Relaxed point defects in MgSiAs2 (I-42d)

Each is one defect in a periodic cell, named by the atoms that it adds and removes. Nearby atoms may have rearranged, and its site needn't be the most stable one. Unless it was free, the lattice is the bulk crystal's, which may come from another functional.

Si in place of one Mg atom (As24Mg11Si13), relaxed in r2SCAN:
48
Lattice="-8.8759 2.9586 -5.3446 -2.9586 8.8759 5.3446 2.9586 8.8759 -5.3446" pbc="T T T"
Mg -5.855 8.909 -8.091
Si -3.042 11.784 -8.08
Mg -5.994 14.763 -8.109
As -7.388 7.207 -6.763
As -4.463 10.559 -6.652
As -7.402 13.136 -6.636
Si -5.994 5.867 -5.426
Mg -2.972 8.86 -5.337
Si -5.942 11.828 -5.318
Mg -8.873 14.809 -5.271
Si -5.772 17.614 -5.321
Mg -2.958 14.792 -5.236
As -7.373 4.294 -4.163
As -4.715 7.336 -4.076
As 1.408 7.551 -4.097
As -7.219 10.325 -3.994
As -1.3 10.419 -4.032
As -7.115 16.234 -3.967
As -4.651 13.27 -3.95
Mg -2.983 5.938 -2.721
Si -5.929 8.816 -2.697
Si 0.042 8.976 -2.734
Mg -8.92 11.787 -2.633
Mg -2.961 11.819 -2.601
Si -5.905 14.749 -2.627
Mg -2.872 17.795 -2.548
As -4.588 4.327 -1.432
As -7.343 7.469 -1.379
As -1.457 7.637 -1.431
As -4.464 10.093 -1.335
As -7.41 13.48 -1.324
As -1.44 13.543 -1.314
As -4.422 16.053 -1.31
As -1.523 1.825 -1.16
As -10.271 10.08 -1.134
Mg -0.011 5.93 -0.065
Si -3.105 3.141 -0.025
Si -2.944 8.861 -0.018
Mg -5.906 11.819 0.022
Si -2.895 14.833 -0.012
As -1.733 4.524 1.329
As -4.19 13.354 1.335
As -4.194 7.428 1.385
As -7.555 10.306 1.393
As -1.704 10.341 1.354
Si -2.913 5.977 2.741
Si -2.988 11.828 2.681
Si -2.988 8.852 5.006

Si in place of one Mg atom (As24Mg11Si13, charge -2), loosely relaxed in r2SCAN:
48
Lattice="-8.8759 2.9586 -5.3446 -2.9586 8.8759 5.3446 2.9586 8.8759 -5.3446" pbc="T T T"
Mg -5.875 8.975 -8.307
Mg -5.916 14.624 -8.16
As -7.315 7.284 -6.781
As -4.496 10.634 -6.798
As -7.443 13.094 -6.671
Mg -2.891 9.012 -5.547
Si -5.755 6.067 -5.442
Si -5.983 11.809 -5.352
Mg -8.86 8.877 -5.336
Mg -8.89 14.767 -5.302
Mg -2.928 14.79 -5.279
Si 2.723 9.123 -5.006
As -7.059 4.527 -4.25
As 1.128 7.413 -4.175
As -4.503 7.564 -4.131
As -7.109 16.228 -4.092
As -1.267 10.419 -4.049
As -4.631 13.246 -4.048
As -7.231 10.364 -3.913
Si -5.931 3.036 -2.777
Si -5.9 14.741 -2.758
Mg -2.986 5.977 -2.714
Si -5.883 8.817 -2.7
Si -0.024 8.882 -2.724
Mg -2.983 11.788 -2.653
Mg -9.008 11.779 -2.456
Si -0.031 14.893 -2.463
Mg -2.884 17.762 -2.473
As -4.483 4.318 -1.368
As -7.292 7.445 -1.407
As -7.361 13.527 -1.377
As -4.464 15.972 -1.358
As -1.492 7.615 -1.328
As -4.461 10.105 -1.294
As -1.541 13.488 -1.272
As -1.415 1.743 -1.12
As -10.573 10.31 -0.907
Si -8.792 8.827 -0.124
Si -2.963 3.13 0.049
Mg -6.002 11.748 0.038
Si -3.114 14.665 0.047
Si -2.985 8.844 0.054
As -4.256 7.412 1.445
As -1.685 10.312 1.387
As -4.328 13.175 1.418
As -1.689 4.546 1.495
As -7.598 10.261 1.45
Si -2.927 11.797 2.738

Si in place of one Mg atom (As24Mg11Si13, charge -1, atomic moments summing to 0.4 μB), loosely relaxed in r2SCAN:
48
Lattice="-8.8759 2.9586 -5.3446 -2.9586 8.8759 5.3446 2.9586 8.8759 -5.3446" pbc="T T T"
Mg -5.914 8.956 -8.148
Si -3.033 11.785 -8.082
Mg -6.003 14.73 -8.147
As -7.382 7.218 -6.768
As -4.465 10.548 -6.672
As -7.406 13.118 -6.659
Si -5.973 5.892 -5.423
Mg -2.976 8.878 -5.314
Si -5.934 11.828 -5.335
Mg -8.866 14.792 -5.304
Si -5.772 17.583 -5.305
Mg -2.955 14.783 -5.222
As -7.325 4.299 -4.193
As 1.445 7.634 -4.211
As -4.707 7.362 -4.05
As -7.225 10.339 -4.008
As -1.298 10.411 -3.997
As -4.649 13.26 -3.935
As -7.136 16.228 -3.946
Mg -2.972 5.958 -2.692
Si -5.953 8.824 -2.688
Si 0.03 8.898 -2.733
Mg -8.952 11.835 -2.678
Mg -2.958 11.8 -2.559
Si -5.914 14.742 -2.612
Mg -2.904 17.798 -2.451
As -4.581 4.315 -1.422
As -7.355 7.442 -1.384
As -1.501 7.673 -1.375
As -4.495 10.09 -1.307
As -7.422 13.468 -1.324
As -1.447 13.547 -1.295
As -4.449 16.033 -1.266
As -10.169 10.032 -1.238
As -1.479 1.817 -1.138
Mg -0.028 5.944 -0.081
Si -3.105 3.103 -0.027
Si -3.008 8.84 0.033
Mg -5.918 11.823 0.043
Si -2.88 14.851 0.028
As -1.747 4.515 1.311
As -1.737 10.369 1.307
As -4.2 13.365 1.348
As -7.55 10.284 1.404
As -4.26 7.426 1.476
Si -2.919 5.957 2.742
Si -2.991 11.83 2.687
Si -2.753 8.91 4.836

Si in place of one Mg atom (As48Mg23Si25, charge +1, atomic moments summing to 0.5 μB), relaxed in r2SCAN:
96
Lattice="-5.9172 5.9172 -10.6891 -8.8759 -8.8759 -5.3446 -8.8759 8.8759 5.3446" pbc="T T T"
As -13.252 -1.593 -14.771
Mg -14.836 0.021 -13.376
As -13.33 -4.248 -11.993
As -19.21 1.685 -12.037
As -13.311 1.68 -12.03
Si -8.813 3.009 -10.767
Si -14.785 -2.945 -10.671
Mg -17.744 0.015 -10.665
Mg -11.794 0.047 -10.663
Si -14.799 2.958 -10.7
Mg -17.741 5.926 -10.674
As -13.513 -1.455 -9.355
As -13.528 4.437 -9.369
As -7.457 4.553 -9.434
As -10.144 7.415 -9.366
As -10.164 -4.467 -9.338
As -16.049 1.49 -9.35
As -10.056 1.581 -9.349
As -19.44 4.427 -9.35
As -16.044 7.41 -9.344
Mg -11.829 -2.939 -8.02
Si -14.787 0.011 -8.018
Si -8.857 0.022 -8.027
Mg -17.743 2.95 -8.006
Mg -5.87 2.947 -8.025
Mg -11.829 2.982 -8.029
Si -20.763 5.851 -8.032
Si -14.789 5.913 -8.021
Si -8.819 5.996 -8.045
Mg -17.765 8.845 -8.011
Mg -11.841 8.883 -8.014
As -16.271 -1.257 -6.69
As -10.351 -1.235 -6.697
As -13.303 1.279 -6.696
As -7.382 1.281 -6.689
As -16.277 4.653 -6.682
As -10.294 4.661 -6.743
As -19.288 7.168 -6.704
As -13.298 7.171 -6.694
As -7.375 7.215 -6.656
As -16.256 10.561 -6.712
As -10.355 -7.184 -6.605
Mg -14.795 -2.94 -5.366
Mg -8.876 -2.938 -5.367
Mg -14.79 2.958 -5.354
Si -17.785 5.896 -5.358
Si -11.795 5.913 -5.379
Mg -14.788 8.853 -5.358
Si -11.873 -5.854 -5.322
Si -11.839 0.015 -5.346
Si -5.905 0.009 -5.341
Mg -8.873 2.964 -5.347
Si -11.796 11.779 -5.306
As -10.576 -4.398 -4.014
As -13.106 -1.476 -4.013
As -7.187 -1.467 -4.014
As -16.493 1.464 -4.021
As -10.564 1.481 -4.006
As -4.654 1.486 -3.984
As -13.07 4.433 -4.042
As -7.189 4.451 -4.008
As -16.515 7.391 -4.033
As -10.556 7.391 -4.022
As -13.092 10.314 -4.004
Si -5.939 -2.971 -2.688
Si -11.832 -2.933 -2.665
Mg -14.803 -0.001 -2.681
Mg -8.87 0.016 -2.658
Mg -2.947 0.002 -2.674
Si -17.739 2.939 -2.675
Si -11.824 2.966 -2.675
Si -5.927 2.977 -2.667
Mg -14.779 5.92 -2.723
Mg -8.88 5.92 -2.664
Si -11.83 8.84 -2.666
As -4.437 -1.69 -1.372
As -13.312 1.673 -1.354
As -16.276 4.23 -1.371
As -4.446 4.252 -1.36
As -10.354 -1.677 -1.332
As -7.39 1.716 -1.318
As -10.365 4.237 -1.321
As -13.321 7.591 -1.326
As -10.366 10.135 -1.348
Si -17.744 -0.002 -0.155
Si -14.851 2.903 -0.072
Mg -5.916 0 -0.009
Si -8.874 2.984 0.012
Mg -11.887 5.868 0.031
Si -8.886 8.872 -0.02
Mg -11.839 11.807 0.009
As -7.598 4.476 1.35
As -10.156 7.393 1.318
As -13.614 4.334 1.356
Si -8.888 5.946 2.674
As -7.393 7.19 4.092
